Relaxed structures: amorphous Ga40In40Si20 oxide

A learned potential made each cell by melting and quenching, and DFT then relaxed it at 0 K.

A cell of the glass, with its volume free (Ga15In15O61Si8), relaxed in r2SCAN+rVV10:
99
Lattice="10.7119 0 0 0 10.7119 0 0 0 10.7119" pbc="T T T"
Si 7.202 0.308 0.075
O 3.893 1.331 0.075
O 7.637 9.459 0.345
Ga 9.204 2.31 0.518
Ga 6.824 5.071 0.473
O 1.134 6.334 0.508
O 2.886 8.393 0.733
Ga 2.083 4.804 0.765
O 8.426 7.108 0.876
Ga 10.427 9.795 0.981
O 1.35 10.709 1.212
O 6.697 1.112 1.394
Ga 5.718 2.63 1.423
O 5.822 6.474 1.419
O 9.325 0.355 1.626
O 1.622 3.192 1.585
O 5.084 9.561 1.802
In 6.645 8.3 1.907
O 10.593 8.278 2.112
O 6.674 4.179 2.192
O 9.428 2.784 2.256
O 3.073 5.451 2.264
In 1.91 7.326 2.317
Si 9.278 7.284 2.285
Si 1.851 10.668 2.751
O 3.159 0.838 2.85
O 9.659 5.88 2.919
O 4.746 2.714 2.989
In 5.032 5.559 3.093
Ga 9.563 1.229 3.288
In 2.549 2.83 3.334
In 8.466 4.261 3.349
O 8.207 8.162 3.259
O 2.381 9.218 3.362
Ga 4.292 9.542 3.461
O 0.695 0.676 3.682
O 4.821 7.72 4.011
O 5.291 0.12 4.316
Si 4.999 1.703 4.319
O 1.683 6.584 4.568
O 9.107 2.695 4.726
O 1.363 3.931 4.687
O 9.028 0.174 4.78
O 7.115 5.16 4.758
O 3.9 5.026 4.891
O 3.643 2.205 5.095
O 6.255 2.426 5.084
Si 2.271 5.194 5.203
In 8.422 8.94 5.33
O 10.551 8.635 5.461
In 0.399 10.618 5.683
Ga 10.414 3.442 5.837
O 9.695 5.183 5.84
Ga 4.512 7.385 5.809
Si 8.132 5.681 6.01
In 7.852 1.508 6.178
O 7.871 7.238 6.193
Ga 1.104 7.503 6.168
O 2.414 10.423 6.27
O 0.748 1.944 6.356
In 5.644 4.078 6.351
O 2.859 8.008 6.521
O 4.957 8.995 6.664
O 1.961 5.323 6.821
O 7.458 10.285 6.799
In 2.829 1.716 6.903
O 5.147 6.097 6.953
O 7.495 4.817 7.235
Si 3.449 9.551 7.223
O 9.365 2.567 7.476
O 4.426 0.374 7.655
O 6.532 2.445 7.749
O 4.008 3.428 7.663
O 10.34 10.411 7.755
Ga 6.065 9.934 7.918
O 0.618 7.81 8.002
Ga 0.02 1.502 8.316
Ga 2.945 4.808 8.352
O 8.793 8.375 8.584
Si 10.264 8.966 8.554
O 1.854 1.315 8.66
Ga 5.346 6.726 8.693
In 8.006 3.515 8.764
O 3.142 9.23 8.824
In 4.973 2.053 9.117
O 6.001 8.406 9.086
O 3.607 6.311 9.193
O 6.857 6.084 9.604
O 5.951 0.142 9.702
In 1.975 7.652 9.747
O 2.318 3.964 9.847
Ga 7.703 7.818 9.896
O 8.198 1.292 9.976
O 10.616 2.134 10.085
O 0.156 9.155 10.054
O 5.597 3.585 10.549
In 1.897 1.91 10.657
O 8.391 4.01 10.678
In 4.051 9.934 10.69

A cell of the glass, with its volume free (Ga15In15O61Si8), relaxed in r2SCAN+rVV10:
99
Lattice="10.756 0 0 0 10.756 0 0 0 10.756" pbc="T T T"
O 9.095 9.845 0.049
O 9.515 2.03 0.082
Ga 0.42 5.807 0.131
O 6.887 3.892 0.395
O 9.482 4.868 0.525
O 1.984 1.307 0.561
Si 3.915 6.282 0.623
O 4.385 7.872 0.637
Si 7.601 10.031 0.711
In 5.926 2.054 0.836
Ga 0.433 2.292 0.829
Ga 6.737 5.631 0.996
O 2.363 6.063 1.016
Ga 10.424 8.589 1.038
O 1.295 9.457 1.243
O 7.473 0.726 1.5
O 4.982 5.693 1.781
O 7.053 8.927 1.808
O 10.699 6.631 1.863
O 4.137 0.024 2.257
Ga 9.42 5.018 2.375
O 7.849 6.06 2.441
In 5.004 8.954 2.404
In 1.804 0.418 2.539
O 10.747 1.583 2.467
O 5.649 2.767 2.725
O 9.497 8.887 2.661
O 8.455 3.401 2.963
In 1.671 6.481 3.025
In 8.78 1.274 3.106
Ga 7.946 7.819 3.127
O 3.532 7.716 3.31
O 2.696 2.036 3.536
O 0.077 4.667 3.58
Ga 4.747 6.201 3.608
In 4.699 1.319 3.881
Ga 6.885 3.634 3.87
O 6.096 7.715 3.868
O 3.12 5.24 4.059
O 1.462 9.915 4.118
O 6.885 0.929 4.538
O 5.851 5.053 4.484
Ga 2.904 3.448 4.637
In 10.492 8.843 4.649
O 9.594 0.067 4.674
O 8.899 7.461 4.735
O 1.234 7.239 4.932
In 3.052 9.103 4.989
Si 10.74 4.038 5.067
O 4.846 10.319 5.144
O 10.111 2.534 5.179
O 4.416 2.789 5.431
O 7.238 3.368 5.71
O 1.475 4.065 5.719
Si 6.341 0.038 5.818
Si 10.095 1.043 5.853
O 9.749 4.836 6.079
O 3.992 7.653 6.102
In 6.066 7.804 6.054
Ga 5.543 4.123 6.184
In 2.469 6.024 6.193
Ga 8.828 6.415 6.19
O 7.191 9.477 6.151
O 0.815 0.732 6.407
O 7.042 6.08 6.656
O 0.103 8.963 6.902
O 4.136 5.091 6.977
O 2.646 9.795 7.044
O 9.046 1.075 7.094
O 5.981 0.8 7.245
In 8.619 3.246 7.229
Si 1.099 10.177 7.32
O 9.214 7.129 7.839
O 2.064 7.172 7.945
Ga 3.567 8.308 7.906
O 5.773 3.326 7.962
O 5.492 7.83 8.252
O 2.205 3.231 8.422
Ga 0.224 7.339 8.367
Si 6.079 1.802 8.515
O 10.368 2.866 8.503
In 7.381 6.402 8.704
In 3.986 4.024 8.789
O 8.215 4.529 8.772
O 0.495 5.39 8.926
O 0.722 10.551 8.887
Si 0.84 3.79 9.037
O 7.592 1.84 9.145
In 9.509 0.737 9.192
O 3.781 9.384 9.412
O 4.994 1.773 9.772
O 4.363 5.573 10.023
Ga 5.464 8.532 9.971
O 0.094 7.6 10.217
Ga 8.543 3.553 10.303
O 6.459 10.03 10.323
In 2.262 10.285 10.361
O 6.862 7.031 10.542
O 1.023 3.831 10.722

A cell of the glass, with its volume free (Ga15In15O61Si8), relaxed in r2SCAN+rVV10:
99
Lattice="10.9348 0 0 0 10.9348 0 0 0 10.9348" pbc="T T T"
O 8.208 5.135 0.037
O 2.711 2.462 0.099
O 4.176 4.905 0.314
Ga 9.119 3.479 0.524
O 10.749 2.612 0.966
O 9.448 7.397 0.966
O 5.543 9.409 0.958
O 0.944 8.528 1.185
Ga 2.773 8.601 1.248
Si 8.003 0.643 1.281
Si 8.611 6.055 1.333
O 8.115 2.259 1.412
In 4.811 0.335 1.54
In 5.755 7.442 1.635
O 9.429 10.874 1.669
In 3.527 3.702 1.789
O 9.601 4.849 1.903
O 3.728 7.29 2.126
O 1.948 5.056 2.216
O 1.361 0.862 2.258
Ga 10.557 1.269 2.284
O 6.84 0.312 2.38
O 7.469 6.455 2.391
O 3.162 10.05 2.404
O 4.255 1.939 2.73
In 10.415 8.489 2.665
Ga 0.251 5.059 2.763
Si 1.955 10.753 3.331
O 4.286 4.956 3.352
O 6.193 8.567 3.444
Ga 2.9 6.28 3.468
O 0.056 6.698 3.611
O 8.789 9.071 3.813
O 0.755 9.734 3.884
Ga 7.041 10.249 3.902
O 10.21 1.365 4.141
O 0.099 3.922 4.235
Ga 4.258 1.257 4.504
O 2.99 8.139 4.472
Ga 4.677 8.791 4.583
O 2.608 0.467 4.66
O 8.51 3.29 4.664
In 7.572 7.367 4.71
O 5.221 10.593 4.676
O 6.668 5.17 4.787
Si 10.041 2.798 4.895
Ga 4.994 4.43 4.895
O 2.203 5.689 5.106
O 7.771 0.255 5.306
In 9.704 10.361 5.404
O 4.948 2.649 5.475
Si 7.897 4.482 5.57
In 0.124 5.685 5.597
O 8.911 5.785 5.6
O 5.634 7.623 5.664
In 1.549 8.702 5.866
O 8.318 8.768 6.354
O 10.401 2.919 6.458
O 10.853 7.519 6.524
O 4.572 5.018 6.633
O 0.47 10.286 6.602
Ga 2.923 5.806 6.817
O 7.472 3.9 7.032
O 2.85 7.662 7.234
In 7.241 10.523 7.253
In 5.377 3.117 7.536
O 1.337 5.058 7.461
Ga 9.207 7.599 7.546
In 5.563 7.191 7.621
O 9.212 0.247 7.684
O 7.536 6.767 7.967
O 5.747 9.28 8.075
O 6.45 1.364 8.177
In 9.831 2.144 8.219
Ga 10.815 10.222 8.401
O 9.898 5.758 8.478
O 3.765 2.373 8.598
Si 0.467 5.215 8.826
In 7.919 4.984 8.877
O 4.053 6.297 8.89
O 9.556 8.797 8.961
Ga 2.468 7.7 9.07
O 5.891 4.49 9.202
O 1.212 9.115 9.161
O 0.267 0.989 9.346
O 0.254 3.745 9.505
O 8.47 2.922 9.651
O 1.178 6.382 9.748
Ga 6.926 1.803 9.896
In 5.124 9.491 9.946
Si 3.951 1.854 10.086
Si 4.988 5.571 10.084
O 3.921 0.246 10.423
In 10.804 8.01 10.403
Ga 0.972 2.267 10.472
O 3.425 8.379 10.476
O 5.944 6.811 10.582
O 7.482 0.258 10.721
O 5.373 2.224 10.872

A cell of the glass, with its volume free (Ga15In15O61Si8), relaxed in r2SCAN+rVV10:
99
Lattice="10.7769 0 0 0 10.7769 0 0 0 10.7769" pbc="T T T"
O 1.819 5.672 0.03
In 2.344 0.985 0.142
Ga 5.748 0.863 0.422
O 9.871 3.113 0.386
O 4.118 0.201 0.828
O 2.475 2.973 0.831
O 9.187 0.609 0.988
In 6.575 6.388 0.977
In 0.592 6.918 1.216
O 2.447 7.937 1.16
O 9.58 8.365 1.181
O 7.797 4.556 1.324
O 4.758 4.989 1.507
O 1.67 0.052 1.951
O 6.492 1.385 2.064
Ga 9.346 3.85 2.135
In 3.377 9.42 2.108
O 10.459 5.274 2.208
Ga 8.268 0.92 2.547
In 3.26 3.99 2.605
O 6.968 7.194 2.838
O 7.987 9.898 2.86
Ga 9.605 8.903 3.048
O 5.161 9.831 3.009
O 0.263 7.693 3.142
O 9.23 2.354 3.284
O 3.911 2.13 3.357
Ga 5.355 0.895 3.527
Ga 6.632 8.883 3.548
Si 1.207 10.748 3.487
O 1.929 5.127 3.694
O 10.397 10.512 3.723
Ga 0.225 5.973 3.933
O 2.188 9.595 4.099
O 1.39 1.35 4.391
In 7.927 6.37 4.597
O 6.985 0.931 4.748
O 9.487 5.069 4.691
O 8.836 8.229 4.656
O 4.009 4.381 4.85
O 6.48 3.488 4.945
Ga 3.106 1.728 5.014
O 4.402 0.464 5.205
O 5.961 6.063 5.186
In 10.186 1.547 5.273
Ga 2.606 5.653 5.413
O 6.224 8.769 5.397
Si 5.432 4.57 5.533
O 0.969 6.676 5.543
O 3.541 7.313 5.696
Si 7.125 2.225 5.755
In 1.84 8.526 5.897
O 8.623 2.581 6.162
O 0.389 3.22 6.273
Ga 5.242 7.465 6.261
In 5.804 10.509 6.493
In 8.916 8.701 6.644
O 2.902 2.401 6.7
O 9.989 10.729 6.713
In 9.563 4.621 6.784
O 8.171 6.576 6.82
O 2.437 4.86 7.045
O 6.225 1.771 7.087
O 2.26 10.252 7.11
Si 1.698 3.46 7.212
O 5.508 4.516 7.166
O 0.064 8.312 7.493
O 7.38 9.732 7.691
O 5.773 7.229 8.016
In 4.591 2.775 8.082
O 0.001 5.569 8.122
Ga 6.88 5.705 8.098
O 4.645 9.54 8.098
O 8.132 4.343 8.275
In 0.429 10.342 8.391
Si 3.269 10.366 8.428
Si 0.539 7.008 8.455
O 2.124 7.33 8.511
O 1.336 3.087 8.742
O 3.69 1.086 8.932
Ga 7.982 0.05 9.052
Ga 6.064 8.616 9.339
O 8.718 1.673 9.412
O 3.785 4.183 9.425
O 9.411 9.675 9.486
O 2.258 9.894 9.627
O 10.525 7.4 9.909
O 0.424 0.974 10.033
O 6.352 5.238 9.954
Ga 2.024 4.023 10.126
O 7.735 7.719 10.115
O 6.558 10.356 10.122
In 7.926 3.657 10.172
In 3.243 7.115 10.203
O 5.941 2.511 10.254
Si 9.224 8.326 10.397
Si 9.834 1.554 10.666
Ga 5.038 4.097 10.734
O 5.115 7.772 10.741
